Relaxed structures from a DFT study of the etch step Cl2(g) → 2 Cl (each on 1 Ti) (Cl2 breaking its Cl-Cl bond) on bare TiC(100)

They can include metastable forms and reference structures, such as a clean host or a free molecule. Learned potentials proposed many of the starting structures, and made any amorphous part.

A slab (52 C and 52 Ti atoms), relaxed in r2SCAN+rVV10 with the first 52 atoms held:
104
Lattice="11.0156 0 0 0 11.0156 0 0 0 22.5" pbc="T T F"
C 0 0 6
Ti 2.118 0.424 6
C 4.237 0.847 6
Ti 6.355 1.271 6
C 8.473 1.695 6
Ti 10.592 2.118 6
C 1.695 2.542 6
Ti 3.813 2.966 6
C 5.931 3.389 6
Ti 8.05 3.813 6
C 10.168 4.237 6
Ti 1.271 4.66 6
C 3.389 5.084 6
Ti 5.508 5.508 6
C 7.626 5.931 6
Ti 9.745 6.355 6
C 0.847 6.779 6
Ti 2.966 7.203 6
C 5.084 7.626 6
Ti 7.203 8.05 6
C 9.321 8.473 6
Ti 0.424 8.897 6
C 2.542 9.321 6
Ti 4.66 9.745 6
C 6.779 10.168 6
Ti 8.897 10.592 6
Ti 0 0 8.16
C 2.118 0.424 8.16
Ti 4.237 0.847 8.16
C 6.355 1.271 8.16
Ti 8.473 1.695 8.16
C 10.592 2.118 8.16
Ti 1.695 2.542 8.16
C 3.813 2.966 8.16
Ti 5.931 3.389 8.16
C 8.05 3.813 8.16
Ti 10.168 4.237 8.16
C 1.271 4.66 8.16
Ti 3.389 5.084 8.16
C 5.508 5.508 8.16
Ti 7.626 5.931 8.16
C 9.745 6.355 8.16
Ti 0.847 6.779 8.16
C 2.966 7.203 8.16
Ti 5.084 7.626 8.16
C 7.203 8.05 8.16
Ti 9.321 8.473 8.16
C 0.424 8.897 8.16
Ti 2.542 9.321 8.16
C 4.66 9.745 8.16
Ti 6.779 10.168 8.16
C 8.897 10.592 8.16
C 0 0 10.32
Ti 2.118 0.424 10.298
C 4.237 0.847 10.32
Ti 6.355 1.271 10.298
C 8.474 1.695 10.32
Ti 10.592 2.119 10.298
C 1.695 2.542 10.32
Ti 3.813 2.966 10.298
C 5.932 3.39 10.32
Ti 8.05 3.813 10.298
C 10.168 4.237 10.32
Ti 1.271 4.66 10.298
C 3.39 5.084 10.32
Ti 5.508 5.508 10.298
C 7.626 5.932 10.32
Ti 9.744 6.355 10.298
C 0.847 6.779 10.32
Ti 2.966 7.203 10.298
C 5.084 7.626 10.32
Ti 7.202 8.05 10.298
C 9.321 8.473 10.32
Ti 0.424 8.897 10.299
C 2.542 9.32 10.32
Ti 4.66 9.745 10.298
C 6.779 10.168 10.32
Ti 8.897 10.592 10.298
Ti 0 0 12.399
Ti 4.237 0.847 12.399
Ti 8.473 1.695 12.399
Ti 1.695 2.542 12.399
Ti 5.932 3.39 12.4
Ti 10.168 4.237 12.399
Ti 3.39 5.084 12.399
Ti 7.626 5.932 12.399
Ti 0.847 6.779 12.399
Ti 5.084 7.627 12.399
Ti 9.321 8.474 12.4
Ti 2.542 9.321 12.399
Ti 6.779 10.168 12.4
C 2.118 0.424 12.502
C 6.355 1.271 12.503
C 10.591 2.119 12.503
C 3.813 2.966 12.502
C 8.05 3.813 12.502
C 1.271 4.66 12.501
C 5.508 5.508 12.503
C 9.744 6.355 12.503
C 2.966 7.202 12.502
C 7.202 8.05 12.503
C 0.424 8.897 12.501
C 4.66 9.745 12.502
C 8.897 10.592 12.502

A slab (52 C, 2 Cl and 52 Ti atoms), relaxed in r2SCAN+rVV10 with the first 52 atoms held:
106
Lattice="11.0156 0 0 0 11.0156 0 0 0 22.5" pbc="T T F"
C 0 0 6
Ti 2.118 0.424 6
C 4.237 0.847 6
Ti 6.355 1.271 6
C 8.473 1.695 6
Ti 10.592 2.118 6
C 1.695 2.542 6
Ti 3.813 2.966 6
C 5.931 3.389 6
Ti 8.05 3.813 6
C 10.168 4.237 6
Ti 1.271 4.66 6
C 3.389 5.084 6
Ti 5.508 5.508 6
C 7.626 5.931 6
Ti 9.745 6.355 6
C 0.847 6.779 6
Ti 2.966 7.203 6
C 5.084 7.626 6
Ti 7.203 8.05 6
C 9.321 8.473 6
Ti 0.424 8.897 6
C 2.542 9.321 6
Ti 4.66 9.745 6
C 6.779 10.168 6
Ti 8.897 10.592 6
Ti 0 0 8.16
C 2.118 0.424 8.16
Ti 4.237 0.847 8.16
C 6.355 1.271 8.16
Ti 8.473 1.695 8.16
C 10.592 2.118 8.16
Ti 1.695 2.542 8.16
C 3.813 2.966 8.16
Ti 5.931 3.389 8.16
C 8.05 3.813 8.16
Ti 10.168 4.237 8.16
C 1.271 4.66 8.16
Ti 3.389 5.084 8.16
C 5.508 5.508 8.16
Ti 7.626 5.931 8.16
C 9.745 6.355 8.16
Ti 0.847 6.779 8.16
C 2.966 7.203 8.16
Ti 5.084 7.626 8.16
C 7.203 8.05 8.16
Ti 9.321 8.473 8.16
C 0.424 8.897 8.16
Ti 2.542 9.321 8.16
C 4.66 9.745 8.16
Ti 6.779 10.168 8.16
C 8.897 10.592 8.16
C 0.004 0.001 10.3
Ti 2.094 0.418 10.319
C 4.246 0.845 10.319
Ti 6.357 1.248 10.319
C 8.476 1.688 10.327
Ti 10.594 2.096 10.318
C 1.692 2.538 10.322
Ti 3.813 2.963 10.297
C 5.931 3.393 10.312
Ti 8.05 3.814 10.297
C 10.167 4.24 10.312
Ti 1.27 4.662 10.298
C 3.39 5.084 10.315
Ti 5.509 5.506 10.298
C 7.627 5.928 10.312
Ti 9.745 6.354 10.298
C 0.848 6.776 10.312
Ti 2.966 7.205 10.297
C 5.087 7.63 10.322
Ti 7.2 8.073 10.318
C 9.319 8.481 10.327
Ti 0.422 8.92 10.319
C 2.533 9.322 10.319
Ti 4.684 9.75 10.319
C 6.775 10.167 10.3
Ti 8.897 10.592 10.337
Ti 4.225 0.848 12.404
Ti 8.471 1.703 12.412
Ti 1.698 2.547 12.407
Ti 5.932 3.385 12.397
Ti 10.169 4.233 12.396
Ti 3.39 5.084 12.399
Ti 7.626 5.935 12.396
Ti 0.847 6.784 12.397
Ti 5.081 7.622 12.407
Ti 9.323 8.465 12.413
Ti 2.554 9.319 12.404
C 2.155 0.436 12.475
C 6.355 1.308 12.478
C 10.586 2.153 12.477
C 3.812 2.971 12.49
C 8.05 3.815 12.49
C 1.275 4.659 12.492
C 5.504 5.509 12.493
C 9.743 6.353 12.49
C 2.966 7.198 12.491
C 7.207 8.017 12.477
C 0.424 8.861 12.477
C 4.623 9.733 12.475
C 8.897 10.592 12.469
Ti 6.79 10.171 12.65
Ti 11.006 11.013 12.65
Cl 0.056 0.01 14.949
Cl 6.721 10.169 14.949
